Relaxed structures from a DFT study of Sb substituting for Si at the coincidence interface of Si-terminated CoSi2(111) with Si-terminated 3C-SiC(111)

They can include metastable forms and reference structures, such as a clean host or a free molecule. Learned potentials proposed many of the starting structures, and made any amorphous part.

A periodic cell (Co32SbSi63), relaxed in r2SCAN:
96
Lattice="10.6311 0 0 0 10.6311 0 0 0 10.6311" pbc="T T T"
Co 2.644 2.658 0.004
Co 0.002 5.316 0.01
Co 5.301 5.315 0.004
Co 2.644 7.958 0.011
Co 7.976 7.959 0.004
Co 0.001 10.616 0.004
Si 1.323 1.319 1.339
Si 3.888 1.324 1.344
Sb 6.638 1.321 1.34
Si 9.387 1.324 1.342
Si 1.322 3.989 1.343
Si 3.965 3.992 1.336
Si 9.311 3.992 1.341
Si 6.637 4.072 1.344
Si 1.323 6.635 1.339
Si 3.972 6.639 1.344
Si 6.639 6.636 1.338
Si 9.303 6.64 1.344
Si 6.638 9.204 1.344
Si 1.322 9.29 1.343
Si 3.966 9.277 1.342
Si 9.312 9.277 1.336
Co 0.001 2.659 2.678
Co 5.252 2.706 2.725
Co 2.643 5.316 2.672
Co 7.974 5.315 2.678
Co 0.002 7.958 2.672
Co 5.301 7.959 2.679
Co 2.645 10.616 2.678
Co 8.023 10.568 2.725
Si 1.322 1.324 4.008
Si 3.966 1.317 4.013
Si 9.312 1.321 4.012
Si 1.324 3.982 4.002
Si 3.954 4.007 4.027
Si 6.64 3.992 4.012
Si 9.299 3.986 4.005
Si 1.321 6.64 4.006
Si 3.976 6.634 4.002
Si 6.637 6.64 4.009
Si 9.301 6.636 4.001
Si 1.323 9.287 4.002
Si 3.975 9.293 4.006
Si 6.636 9.277 4.011
Si 9.32 9.272 4.026
Si 6.636 1.325 4.092
Co 2.643 2.652 5.336
Co 7.975 2.659 5.335
Co 5.307 5.316 5.336
Co 10.627 5.312 5.331
Co 2.648 7.963 5.332
Co 7.969 7.958 5.335
Co 0.002 10.622 5.335
Co 5.301 10.616 5.335
Si 1.324 1.319 6.655
Si 3.972 1.324 6.658
Si 6.639 1.319 6.655
Si 9.303 1.324 6.658
Si 1.321 3.987 6.658
Si 3.976 3.982 6.655
Si 6.637 3.989 6.659
Si 9.302 3.982 6.655
Si 1.323 6.634 6.655
Si 3.975 6.64 6.659
Si 6.639 6.635 6.654
Si 9.3 6.64 6.659
Si 1.322 9.293 6.659
Si 3.976 9.287 6.656
Si 6.638 9.29 6.659
Si 9.302 9.287 6.654
Co 0.002 2.652 7.977
Co 5.301 2.658 7.979
Co 2.648 5.311 7.982
Co 7.969 5.316 7.977
Co 5.308 7.958 7.978
Co 10.629 7.963 7.982
Co 2.644 10.622 7.978
Co 7.976 10.616 7.978
Si 6.639 1.324 9.225
Si 1.322 1.324 9.309
Si 3.967 1.32 9.298
Si 9.312 1.317 9.297
Si 1.323 3.982 9.307
Si 3.975 3.986 9.313
Si 6.636 3.992 9.297
Si 9.321 4.007 9.291
Si 1.322 6.64 9.312
Si 3.976 6.635 9.307
Si 6.638 6.639 9.31
Si 9.302 6.634 9.307
Si 1.325 9.287 9.308
Si 3.955 9.272 9.291
Si 6.642 9.277 9.297
Si 9.3 9.293 9.312
Co 8.023 2.706 10.587
Co 5.255 10.567 10.588

A periodic cell (C52Co36SbSi123), relaxed in r2SCAN with the first 53 atoms held:
212
Lattice="11.2757 0 0 -5.6379 9.765 0 0 0 22.6216" pbc="T T T"
Co 0.56 2.131 0.224
Co 3.724 2.077 0.18
Co 7.621 2.184 0.18
Co 5.58 5.506 0.18
Co -4.067 8.218 0.224
Co 3.518 9.182 0.224
Co -1.726 5.23 0.847
Co 1.977 5.653 0.847
Co -0.24 8.648 0.847
Si 2.005 0.775 1.145
Si 9.608 1.346 1.145
Si 5.312 7.645 1.145
Si 5.624 1.184 1.162
Si 0.259 4.25 1.183
Si 3.857 4.306 1.162
Si 7.444 4.276 1.162
Si -2.081 7.419 1.183
Si 1.834 7.861 1.183
Si 0.004 0 19.827
Si 6.062 1.487 19.945
Si 0.769 2.977 19.949
Si 3.901 3.776 19.945
Si 6.963 4.503 19.945
Si -3.438 7.615 19.949
Si 2.681 8.939 19.949
Si 2.999 0.852 20.002
Si 9.044 2.169 20.002
Si -1.332 5.279 19.962
Si 1.738 5.97 19.962
Si 4.882 6.745 20.002
Si -0.395 8.283 19.962
C -0.994 3.494 20.524
C 2.13 4.197 20.493
C -3.062 5.826 20.493
C 3.115 7.154 20.524
C -2.11 8.883 20.524
C 0.944 9.508 20.493
C 9.593 0.386 20.564
C 1.181 1.268 20.564
C 4.352 2.074 20.629
C 7.309 2.729 20.629
C 5.264 4.963 20.629
C 0.004 6.51 20.604
C 6.151 8.112 20.564
Si 5.642 3.255 22.177
Si 0.004 0 22.281
Si 2.08 3.745 22.298
Si -3.429 6.095 22.298
Si 1.361 9.69 22.298
Si -1.45 3.329 22.35
Si 3.486 6.842 22.35
Si -2.024 9.36 22.35
Si 0.004 6.51 22.529
Si 0.154 2.147 2.619
Si 3.745 2.149 2.606
Si 7.552 2.179 2.606
Si 5.622 5.46 2.607
Si -3.861 8.567 2.619
Si 3.71 8.833 2.62
Si 1.865 5.381 2.991
Si -1.927 5.48 2.988
Si 0.053 8.713 2.99
Co 1.929 0.977 3.406
Co 5.669 1.134 3.428
Co 9.475 1.192 3.405
Co -0.044 4.316 3.442
Co 3.772 4.311 3.423
Co 7.474 4.356 3.426
Co 5.516 7.617 3.409
Co 1.927 7.591 3.451
Co -1.893 7.66 3.455
Si 7.592 0.069 4.24
Si 1.892 3.175 4.237
Si 5.637 3.271 4.218
Si 0.002 0.007 4.287
Si 3.787 0.04 4.306
Si 9.361 3.275 4.299
Si -0.003 6.523 4.306
Si 3.768 6.488 4.308
Si 7.431 6.552 4.252
Si 1.863 1.064 5.748
Si 5.633 1.085 5.745
Si 9.443 1.106 5.747
Si 3.748 4.378 5.746
Si 7.537 4.364 5.746
Si 0.006 4.355 5.752
Si -1.891 7.604 5.768
Si 1.88 7.616 5.765
Si 5.613 7.635 5.753
Co 7.527 0.006 6.526
Co 1.862 3.278 6.517
Co 5.639 3.279 6.474
Co -3.756 6.529 6.544
Co -1.831 3.278 6.571
Co -0.002 6.523 6.56
Co 3.736 6.556 6.586
Co -1.891 9.746 6.579
Co 0.004 0.014 6.652
Si 7.527 2.202 7.145
Si 3.76 2.186 7.152
Si 5.623 5.457 7.23
Si 1.879 5.451 7.346
Si 0.039 2.177 7.396
Si -1.873 5.438 7.352
Si -3.788 8.662 7.391
Si 0.001 8.684 7.352
Si 3.767 8.715 7.387
Si 5.636 3.359 8.71
Si 7.534 0.007 8.771
Si -1.743 3.279 8.835
Si 1.897 3.349 8.795
Si 0 6.507 8.811
Si 7.542 6.462 8.825
Si -1.984 9.662 8.821
Si 3.722 6.604 8.853
Si 0.01 0.025 8.966
Co 3.701 2.189 9.338
Co 7.615 2.243 9.33
Co 5.607 5.479 9.474
Co -1.795 5.38 9.777
Co 1.884 5.531 9.78
Co -0.087 8.581 9.764
Co 0.2 2.204 9.889
Co -3.833 8.531 9.884
Co 3.663 8.851 9.894
Si 3.778 4.299 10.151
Si 0.086 4.369 10.212
Si 7.465 4.352 10.151
Si -1.921 7.508 10.208
Si 1.843 7.668 10.198
Si 2.056 0.993 10.296
Sb 5.665 1.175 10.274
Si 9.42 1.304 10.274
Si 5.464 7.551 10.288
Si 0.769 2.937 12.333
Si -1.358 5.284 12.271
Si 1.742 5.931 12.266
Si -3.461 7.624 12.342
Si -0.375 8.28 12.287
Si 2.714 8.947 12.343
Si 2.999 0.789 12.484
Si 9.093 2.194 12.467
Si 3.903 3.77 12.457
Si 6.956 4.5 12.453
Si 4.834 6.753 12.461
Si 5.641 9.755 12.619
Si 6.074 1.498 12.675
C 0.006 6.5 12.93
C -0.926 3.51 13.012
C 2.126 4.194 12.994
C -3.056 5.819 12.995
C 3.064 7.194 13.009
C -2.124 8.806 13.02
C 0.941 9.484 13.033
C 9.556 0.463 13.119
C 1.267 1.252 13.123
C 4.315 2.023 13.113
C 7.384 2.746 13.106
C 5.23 4.999 13.072
C 6.099 8.027 13.115
Si -0.886 3.515 14.908
Si 2.146 4.244 14.906
Si -3.026 5.782 14.908
Si 0.004 6.502 14.851
Si 3.043 7.225 14.907
Si -2.142 8.773 14.915
Si 0.893 9.478 14.94
Si 9.54 0.476 14.995
Si 1.286 1.262 14.997
Si 4.319 2.013 14.993
Si 7.385 2.751 14.991
Si 5.219 5.005 14.96
Si 6.095 8.011 14.991
C 0.421 4.76 15.517
C 3.471 5.49 15.546
C -1.714 7.017 15.518
C 1.31 7.729 15.527
C 4.785 0.249 15.559
C 7.804 0.981 15.579
C -0.458 1.764 15.56
C 2.585 2.517 15.581
C 5.643 3.253 15.579
C 8.676 4.018 15.558
C 6.528 6.256 15.569
C 4.341 8.478 15.556
C -3.876 9.275 15.558
Si -0.461 1.759 17.438
Si 0.421 4.763 17.424
Si -1.715 7.019 17.424
Si 1.308 7.737 17.43
Si 4.348 8.48 17.436
Si -3.878 9.283 17.437
Si 4.763 0.251 17.46
Si 7.799 0.965 17.466
Si 2.578 2.53 17.467
Si 5.642 3.255 17.459
Si 8.683 3.997 17.459
Si 3.482 5.512 17.451
Si 6.545 6.264 17.459
C -3.435 7.544 18.049
C -5.635 9.763 17.975
C 3.023 0.795 18.085
C 6.059 1.497 18.065
C 9.079 2.218 18.085
C 0.824 3.012 18.052
C 3.912 3.77 18.065
C 6.955 4.494 18.065
C -1.301 5.269 18.06
C 1.733 5.994 18.06
C 4.821 6.747 18.082
C -0.417 8.259 18.06
C 2.621 8.967 18.051

A periodic cell (C52Co36SbSi123), relaxed in r2SCAN with the first 53 atoms held:
212
Lattice="11.2757 0 0 -5.6379 9.765 0 0 0 22.6216" pbc="T T T"
Co 0.56 2.131 0.224
Co 3.724 2.077 0.18
Co 7.621 2.184 0.18
Co 5.58 5.506 0.18
Co -4.067 8.218 0.224
Co 3.518 9.182 0.224
Co -1.726 5.23 0.847
Co 1.977 5.653 0.847
Co -0.24 8.648 0.847
Si 2.005 0.775 1.145
Si 9.608 1.346 1.145
Si 5.312 7.645 1.145
Si 5.624 1.184 1.162
Si 0.259 4.25 1.183
Si 3.857 4.306 1.162
Si 7.444 4.276 1.162
Si -2.081 7.419 1.183
Si 1.834 7.861 1.183
Si 0.004 0 19.827
Si 6.062 1.487 19.945
Si 0.769 2.977 19.949
Si 3.901 3.776 19.945
Si 6.963 4.503 19.945
Si -3.438 7.615 19.949
Si 2.681 8.939 19.949
Si 2.999 0.852 20.002
Si 9.044 2.169 20.002
Si -1.332 5.279 19.962
Si 1.738 5.97 19.962
Si 4.882 6.745 20.002
Si -0.395 8.283 19.962
C -0.994 3.494 20.524
C 2.13 4.197 20.493
C -3.062 5.826 20.493
C 3.115 7.154 20.524
C -2.11 8.883 20.524
C 0.944 9.508 20.493
C 9.593 0.386 20.564
C 1.181 1.268 20.564
C 4.352 2.074 20.629
C 7.309 2.729 20.629
C 5.264 4.963 20.629
C 0.004 6.51 20.604
C 6.151 8.112 20.564
Si 5.642 3.255 22.177
Si 0.004 0 22.281
Si 2.08 3.745 22.298
Si -3.429 6.095 22.298
Si 1.361 9.69 22.298
Si -1.45 3.329 22.35
Si 3.486 6.842 22.35
Si -2.024 9.36 22.35
Si 0.004 6.51 22.529
Si 0.16 2.141 2.62
Si 3.754 2.142 2.605
Si 7.56 2.172 2.604
Si 5.631 5.451 2.604
Si -3.852 8.562 2.621
Si 3.717 8.827 2.621
Si 1.883 5.369 2.991
Si -1.909 5.465 2.991
Si 0.072 8.699 2.989
Co 1.937 0.969 3.402
Co 5.681 1.122 3.423
Co 9.48 1.185 3.404
Co -0.026 4.306 3.45
Co 3.789 4.297 3.427
Co 7.486 4.348 3.419
Co -1.877 7.649 3.447
Co 5.525 7.606 3.404
Co 1.945 7.58 3.456
Si 1.906 3.163 4.234
Si 5.655 3.258 4.219
Si 7.444 6.541 4.241
Si 3.799 0.028 4.292
Si 7.602 0.059 4.25
Si 9.372 3.264 4.299
Si 0.014 6.511 4.308
Si 3.783 6.474 4.309
Si -5.63 9.761 4.275
Si 1.871 1.044 5.744
Si 5.661 1.077 5.739
Si 7.555 4.343 5.742
Si 3.776 4.365 5.745
Si 5.629 7.613 5.749
Si 9.444 1.096 5.751
Si 0.019 4.334 5.763
Si -1.874 7.586 5.76
Si 1.899 7.607 5.765
Co 1.889 3.258 6.515
Co 5.672 3.267 6.478
Co -3.735 6.507 6.524
Co 1.898 9.763 6.545
Co -1.831 3.263 6.569
Co 0.017 6.51 6.565
Co 3.753 6.539 6.589
Co -1.871 9.731 6.559
Co -5.63 9.756 6.624
Si 3.793 2.172 7.105
Si 7.549 2.184 7.222
Si 5.646 5.43 7.227
Si -1.848 5.416 7.348
Si 1.894 5.44 7.338
Si 0.029 8.666 7.332
Si 0.037 2.167 7.376
Si -3.762 8.645 7.384
Si 3.751 8.702 7.39
Si 5.691 3.286 8.75
Si 7.464 0.013 8.828
Si -1.791 3.252 8.831
Si 1.929 3.366 8.778
Si -3.701 6.411 8.792
Si 0.016 6.503 8.822
Si -1.836 9.651 8.781
Si 3.734 6.579 8.853
Si 5.58 9.72 8.894
Co 3.835 2.173 9.277
Co 7.56 2.188 9.443
Co 5.633 5.455 9.455
Co 0.11 2.216 9.768
Co -1.781 5.366 9.779
Co 1.901 5.516 9.786
Co -3.84 8.42 9.812
Co -0.069 8.628 9.785
Co 3.656 8.83 9.894
Si 5.674 1.143 10.139
Si 3.808 4.273 10.137
Si 7.481 4.34 10.159
Si 0.101 4.354 10.21
Si -1.892 7.502 10.198
Si 1.84 7.655 10.201
Si 9.409 1.273 10.278
Si 5.448 7.517 10.297
Sb 2.072 0.99 10.377
Si -1.365 5.293 12.264
Si 1.741 5.947 12.27
Si -3.469 7.614 12.341
Si -0.368 8.298 12.269
Si 2.705 8.954 12.337
Si 6.062 1.489 12.448
Si 0.76 2.987 12.398
Si 9.077 2.202 12.465
Si 3.899 3.777 12.452
Si 6.952 4.503 12.452
Si 4.827 6.763 12.469
Si 3.027 0.792 12.664
Si 5.623 9.762 12.665
C 0 6.51 12.924
C -0.942 3.519 13.022
C 2.13 4.214 13.011
C -3.06 5.821 12.998
C 3.061 7.205 13.015
C -2.128 8.794 13.039
C 0.936 9.504 12.994
C 9.54 0.474 13.13
C 4.342 2.035 13.098
C 7.357 2.737 13.068
C 5.225 5.006 13.07
C 6.099 8.034 13.122
C 1.254 1.275 13.166
Si 0.002 6.509 14.846
Si -0.898 3.522 14.918
Si 2.148 4.254 14.921
Si -3.031 5.782 14.908
Si 3.038 7.235 14.909
Si -2.143 8.764 14.934
Si 0.887 9.497 14.907
Si 9.528 0.484 15.003
Si 1.274 1.275 15.033
Si 4.341 2.021 14.986
Si 7.368 2.745 14.958
Si 5.216 5.011 14.959
Si 6.092 8.016 14.998
C 0.417 4.765 15.519
C -1.717 7.013 15.525
C 1.303 7.744 15.515
C 4.784 0.253 15.553
C 7.794 0.987 15.573
C -0.471 1.772 15.575
C 2.595 2.523 15.583
C 5.643 3.261 15.578
C 8.661 4.016 15.55
C 3.47 5.5 15.551
C 6.524 6.261 15.57
C 4.338 8.485 15.559
C -3.879 9.279 15.568
Si -0.467 1.764 17.448
Si 0.419 4.766 17.425
Si -1.717 7.018 17.428
Si 1.304 7.744 17.422
Si 4.345 8.484 17.438
Si -3.88 9.285 17.444
Si 4.764 0.253 17.457
Si 7.793 0.969 17.462
Si 2.583 2.534 17.469
Si 5.642 3.258 17.457
Si 8.675 3.997 17.454
Si 3.48 5.518 17.454
Si 6.542 6.266 17.46
C 0.001 0.001 17.978
C 2.618 8.972 18.049
C 3.024 0.797 18.085
C 6.056 1.5 18.065
C 9.073 2.22 18.087
C 0.824 3.015 18.052
C 3.912 3.775 18.065
C 6.953 4.496 18.065
C -1.304 5.267 18.06
C 1.73 6 18.058
C 4.82 6.751 18.084
C -3.437 7.544 18.051
C -0.419 8.261 18.059

A periodic cell (C52Co36SbSi123), relaxed in r2SCAN with the first 53 atoms held:
212
Lattice="11.2757 0 0 -5.6379 9.765 0 0 0 22.6216" pbc="T T T"
Co 0.56 2.131 0.224
Co 3.724 2.077 0.18
Co 7.621 2.184 0.18
Co 5.58 5.506 0.18
Co -4.067 8.218 0.224
Co 3.518 9.182 0.224
Co -1.726 5.23 0.847
Co 1.977 5.653 0.847
Co -0.24 8.648 0.847
Si 2.005 0.775 1.145
Si 9.608 1.346 1.145
Si 5.312 7.645 1.145
Si 5.624 1.184 1.162
Si 0.259 4.25 1.183
Si 3.857 4.306 1.162
Si 7.444 4.276 1.162
Si -2.081 7.419 1.183
Si 1.834 7.861 1.183
Si 0.004 0 19.827
Si 6.062 1.487 19.945
Si 0.769 2.977 19.949
Si 3.901 3.776 19.945
Si 6.963 4.503 19.945
Si -3.438 7.615 19.949
Si 2.681 8.939 19.949
Si 2.999 0.852 20.002
Si 9.044 2.169 20.002
Si -1.332 5.279 19.962
Si 1.738 5.97 19.962
Si 4.882 6.745 20.002
Si -0.395 8.283 19.962
C -0.994 3.494 20.524
C 2.13 4.197 20.493
C -3.062 5.826 20.493
C 3.115 7.154 20.524
C -2.11 8.883 20.524
C 0.944 9.508 20.493
C 9.593 0.386 20.564
C 1.181 1.268 20.564
C 4.352 2.074 20.629
C 7.309 2.729 20.629
C 5.264 4.963 20.629
C 0.004 6.51 20.604
C 6.151 8.112 20.564
Si 5.642 3.255 22.177
Si 0.004 0 22.281
Si 2.08 3.745 22.298
Si -3.429 6.095 22.298
Si 1.361 9.69 22.298
Si -1.45 3.329 22.35
Si 3.486 6.842 22.35
Si -2.024 9.36 22.35
Si 0.004 6.51 22.529
Si 0.103 2.183 2.628
Si 3.706 2.19 2.605
Si 7.51 2.215 2.598
Si 5.578 5.489 2.604
Si -3.901 8.596 2.619
Si 3.665 8.864 2.62
Si -2 5.519 2.981
Si 1.784 5.45 2.995
Si -0.022 8.793 2.99
Co 1.878 1.022 3.397
Co 5.625 1.216 3.433
Co 9.417 1.233 3.395
Co -0.112 4.356 3.43
Co 3.698 4.37 3.411
Co 7.405 4.385 3.43
Co 5.461 7.651 3.393
Co -1.95 7.702 3.46
Co 1.852 7.66 3.453
Si 7.52 0.127 4.239
Si 11.219 0.054 4.24
Si 1.828 3.234 4.242
Si 7.362 6.59 4.229
Si 3.743 0.103 4.276
Si 5.556 3.339 4.258
Si 9.287 3.322 4.294
Si -0.074 6.574 4.301
Si 3.695 6.551 4.301
Si 1.778 1.148 5.743
Si 5.547 1.198 5.748
Si 9.309 1.181 5.725
Si 5.511 7.707 5.737
Si -0.078 4.411 5.756
Si 7.444 4.42 5.752
Si 3.671 4.452 5.753
Si -1.969 7.675 5.768
Si 1.785 7.697 5.765
Co 3.679 0.077 6.523
Co 7.404 0.091 6.524
Co 1.8 3.35 6.529
Co 5.548 3.377 6.535
Co 7.418 6.598 6.495
Co 11.141 0.116 6.56
Co 9.338 3.333 6.559
Co -0.082 6.586 6.552
Co 3.638 6.634 6.579
Si 3.681 2.259 7.241
Si 7.429 2.274 7.225
Si -3.867 8.781 7.248
Si -1.975 5.507 7.317
Si 5.513 5.541 7.279
Si -0.115 8.755 7.345
Si -0.05 2.275 7.378
Si 1.794 5.52 7.361
Si 3.626 8.812 7.367
Si 7.345 6.583 8.727
Si 3.615 0.129 8.755
Si 7.293 0.118 8.794
Si 11.034 0.196 8.848
Si -1.894 3.323 8.818
Si 1.836 3.411 8.821
Si 5.547 3.441 8.812
Si -0.083 6.575 8.793
Si 3.596 6.728 8.847
Co 7.428 2.295 9.437
Co 3.701 2.286 9.477
Co -4.073 8.853 9.489
Co -1.92 5.406 9.632
Co 5.475 5.666 9.562
Co 0.095 2.308 9.835
Co 1.794 5.609 9.814
Co -0.198 8.741 9.76
Co 3.466 8.949 9.802
Si 5.579 1.223 10.159
Si 3.699 4.418 10.188
Si -0.04 4.457 10.215
Si 7.344 4.469 10.17
Si 1.691 7.755 10.201
Si 5.351 7.81 10.241
Si 1.965 1.137 10.277
Si 9.312 1.391 10.274
Sb -2.239 7.632 10.404
Si 0.791 2.899 12.338
Si 1.765 5.916 12.251
Si -0.32 8.305 12.341
Si 2.734 8.938 12.319
Si -1.287 5.211 12.368
Si 4.885 6.707 12.417
Si 3.015 0.781 12.48
Si 6.091 1.473 12.461
Si 9.124 2.16 12.485
Si 3.915 3.74 12.455
Si 6.999 4.456 12.488
Si -5.554 9.671 12.504
Si -3.361 7.485 12.663
C 0.035 6.494 12.946
C 2.139 4.174 12.993
C 3.106 7.172 12.973
C 0.979 9.495 13.019
C 9.621 0.409 13.077
C 1.29 1.214 13.119
C 4.352 1.994 13.072
C 7.401 2.697 13.086
C -0.886 3.456 13.051
C 5.261 4.964 13.071
C -2.979 5.706 13.114
C 6.168 7.95 13.127
C -2.081 8.809 13.1
Si -0.857 3.475 14.938
Si 2.165 4.222 14.902
Si 0.031 6.491 14.871
Si 3.073 7.206 14.883
Si 0.924 9.483 14.923
Si 9.581 0.443 14.961
Si 1.31 1.236 14.984
Si 4.355 1.991 14.964
Si 7.4 2.711 14.973
Si 5.242 4.981 14.961
Si -2.984 5.716 14.993
Si 6.127 7.975 15.004
Si -2.106 8.775 14.974
C 0.442 4.742 15.525
C 3.49 5.472 15.539
C -1.688 7 15.549
C 1.338 7.723 15.513
C 4.371 8.45 15.548
C 4.823 0.245 15.575
C 7.843 0.957 15.569
C -0.43 1.729 15.563
C 2.613 2.494 15.567
C 5.665 3.23 15.572
C 8.701 3.962 15.592
C 6.554 6.222 15.592
C -3.854 9.255 15.571
Si -0.444 1.739 17.438
Si 0.436 4.75 17.429
Si 3.493 5.501 17.447
Si -1.698 7.008 17.444
Si 1.326 7.73 17.422
Si 4.362 8.465 17.431
Si -3.866 9.271 17.445
Si 4.785 0.247 17.467
Si 7.82 0.951 17.459
Si 2.595 2.517 17.456
Si 5.656 3.241 17.454
Si 8.697 3.967 17.478
Si 6.557 6.246 17.473
C 0.838 2.999 18.05
C 2.635 8.957 18.049
C -5.623 9.747 17.98
C 3.037 0.786 18.086
C 6.078 1.49 18.067
C 9.095 2.197 18.095
C 3.923 3.76 18.062
C 6.967 4.477 18.072
C -1.289 5.254 18.067
C 1.744 5.987 18.058
C 4.831 6.735 18.085
C -3.424 7.533 18.056
C -0.401 8.253 18.064

A periodic cell (C52Co36SbSi123), relaxed in r2SCAN with the first 53 atoms held:
212
Lattice="11.2757 0 0 -5.6379 9.765 0 0 0 22.6216" pbc="T T T"
Co 0.56 2.131 0.224
Co 3.724 2.077 0.18
Co 7.621 2.184 0.18
Co 5.58 5.506 0.18
Co -4.067 8.218 0.224
Co 3.518 9.182 0.224
Co -1.726 5.23 0.847
Co 1.977 5.653 0.847
Co -0.24 8.648 0.847
Si 2.005 0.775 1.145
Si 9.608 1.346 1.145
Si 5.312 7.645 1.145
Si 5.624 1.184 1.162
Si 0.259 4.25 1.183
Si 3.857 4.306 1.162
Si 7.444 4.276 1.162
Si -2.081 7.419 1.183
Si 1.834 7.861 1.183
Si 0.004 0 19.827
Si 6.062 1.487 19.945
Si 0.769 2.977 19.949
Si 3.901 3.776 19.945
Si 6.963 4.503 19.945
Si -3.438 7.615 19.949
Si 2.681 8.939 19.949
Si 2.999 0.852 20.002
Si 9.044 2.169 20.002
Si -1.332 5.279 19.962
Si 1.738 5.97 19.962
Si 4.882 6.745 20.002
Si -0.395 8.283 19.962
C -0.994 3.494 20.524
C 2.13 4.197 20.493
C -3.062 5.826 20.493
C 3.115 7.154 20.524
C -2.11 8.883 20.524
C 0.944 9.508 20.493
C 9.593 0.386 20.564
C 1.181 1.268 20.564
C 4.352 2.074 20.629
C 7.309 2.729 20.629
C 5.264 4.963 20.629
C 0.004 6.51 20.604
C 6.151 8.112 20.564
Si 5.642 3.255 22.177
Si 0.004 0 22.281
Si 2.08 3.745 22.298
Si -3.429 6.095 22.298
Si 1.361 9.69 22.298
Si -1.45 3.329 22.35
Si 3.486 6.842 22.35
Si -2.024 9.36 22.35
Si 0.004 6.51 22.529
Si 0.156 2.142 2.62
Si 3.751 2.144 2.602
Si 7.548 2.174 2.603
Si 5.624 5.448 2.603
Si -3.857 8.561 2.619
Si 3.709 8.826 2.621
Si 1.872 5.366 2.989
Si -1.924 5.462 2.989
Si 0.057 8.701 2.989
Co 1.939 0.974 3.398
Co 5.67 1.123 3.43
Co 9.468 1.189 3.398
Co 3.78 4.296 3.43
Co 7.472 4.345 3.431
Co 5.517 7.602 3.398
Co -0.037 4.304 3.453
Co -1.888 7.646 3.454
Co 1.931 7.579 3.452
Si 0.003 0 4.241
Si 7.587 0.059 4.244
Si 1.9 3.167 4.244
Si 5.641 3.254 4.236
Si 7.435 6.538 4.243
Si 3.793 0.029 4.305
Si 9.359 3.267 4.305
Si 0.002 6.509 4.303
Si 3.77 6.47 4.304
Si 1.886 1.058 5.728
Si 9.422 1.103 5.729
Si 5.614 7.606 5.729
Si 5.635 1.08 5.754
Si 0.009 4.346 5.761
Si 7.529 4.339 5.756
Si 3.759 4.35 5.755
Si -1.875 7.587 5.76
Si 1.873 7.598 5.76
Co 0.004 0.001 6.545
Co 1.883 3.258 6.538
Co 5.642 3.256 6.498
Co -3.753 6.51 6.537
Co 1.881 9.764 6.537
Co -1.85 3.267 6.585
Co 0.003 6.511 6.564
Co 3.74 6.527 6.585
Co -1.878 9.738 6.585
Si 3.774 2.163 7.214
Si 7.524 2.182 7.213
Si 5.631 5.421 7.213
Si 0.027 2.229 7.283
Si -3.714 8.632 7.282
Si 3.701 8.671 7.282
Si -1.872 5.424 7.358
Si 1.884 5.429 7.358
Si 0.003 8.679 7.358
Si 7.459 0.004 8.83
Si 1.914 3.31 8.831
Si 5.64 3.257 8.771
Si -3.726 6.457 8.831
Si 0.003 6.511 8.813
Si -1.778 3.243 8.863
Si 3.723 6.604 8.863
Si -1.937 9.687 8.863
Sb 0.004 0.001 8.968
Co 3.764 2.142 9.423
Co 7.543 2.188 9.422
Co 5.614 5.439 9.422
Co -1.8 5.38 9.768
Co 1.885 5.516 9.769
Co -0.074 8.639 9.768
Co 0.207 2.242 9.991
Co -3.796 8.469 9.994
Co 3.599 8.823 9.992
Si 5.671 1.135 10.15
Si 3.789 4.29 10.15
Si 7.463 4.343 10.15
Si 0.078 4.386 10.21
Si -1.874 7.51 10.21
Si 1.807 7.638 10.209
Si 2.114 1.01 10.373
Si 9.348 1.324 10.372
Si 5.46 7.434 10.373
Si 0.768 2.932 12.344
Si -1.358 5.292 12.286
Si 1.74 5.94 12.286
Si -3.477 7.638 12.344
Si -0.371 8.299 12.287
Si 2.721 8.962 12.344
Si 3.018 0.795 12.52
Si 6.067 1.494 12.457
Si 9.084 2.214 12.52
Si 3.903 3.768 12.457
Si 6.955 4.505 12.457
Si 4.823 6.758 12.52
Si 0.004 0 12.649
C 0.004 6.511 12.933
C -0.922 3.521 13.028
C 2.126 4.199 12.995
C -3.059 5.829 12.995
C 3.055 7.204 13.028
C -2.122 8.807 13.029
C 0.945 9.505 12.995
C 9.557 0.475 13.146
C 1.277 1.255 13.147
C 4.339 2.025 13.082
C 7.359 2.742 13.082
C 5.227 4.999 13.082
C 6.092 8.035 13.146
Si -0.885 3.522 14.92
Si 2.149 4.248 14.909
Si -3.028 5.785 14.909
Si 0.004 6.511 14.855
Si 3.036 7.234 14.92
Si -2.139 8.775 14.92
Si 0.891 9.499 14.909
Si 9.539 0.483 15.012
Si 1.292 1.267 15.012
Si 4.339 2.014 14.968
Si 7.369 2.748 14.968
Si 5.218 5.005 14.968
Si 6.095 8.017 15.012
C 0.424 4.767 15.522
C -1.716 7.019 15.522
C 1.304 7.746 15.522
C 4.788 0.254 15.552
C 7.8 0.988 15.576
C -0.455 1.77 15.571
C 2.599 2.521 15.576
C 5.642 3.256 15.58
C 8.668 4.017 15.551
C 3.47 5.496 15.552
C 6.527 6.258 15.576
C 4.338 8.483 15.571
C -3.872 9.278 15.571
Si -0.459 1.763 17.444
Si 0.423 4.766 17.426
Si -1.716 7.02 17.426
Si 1.305 7.745 17.426
Si 4.347 8.483 17.444
Si -3.876 9.285 17.444
Si 4.765 0.254 17.454
Si 7.796 0.969 17.463
Si 2.585 2.533 17.463
Si 5.642 3.255 17.458
Si 8.679 3.997 17.454
Si 3.481 5.515 17.454
Si 6.545 6.264 17.463
C 0.004 0 17.98
C 3.026 0.798 18.086
C 6.058 1.499 18.067
C 9.078 2.219 18.086
C 0.828 3.015 18.053
C 3.913 3.773 18.067
C 6.954 4.494 18.067
C -1.302 5.269 18.06
C 1.732 6.001 18.06
C 4.821 6.749 18.086
C -3.435 7.544 18.053
C -0.419 8.262 18.06
C 2.619 8.972 18.053
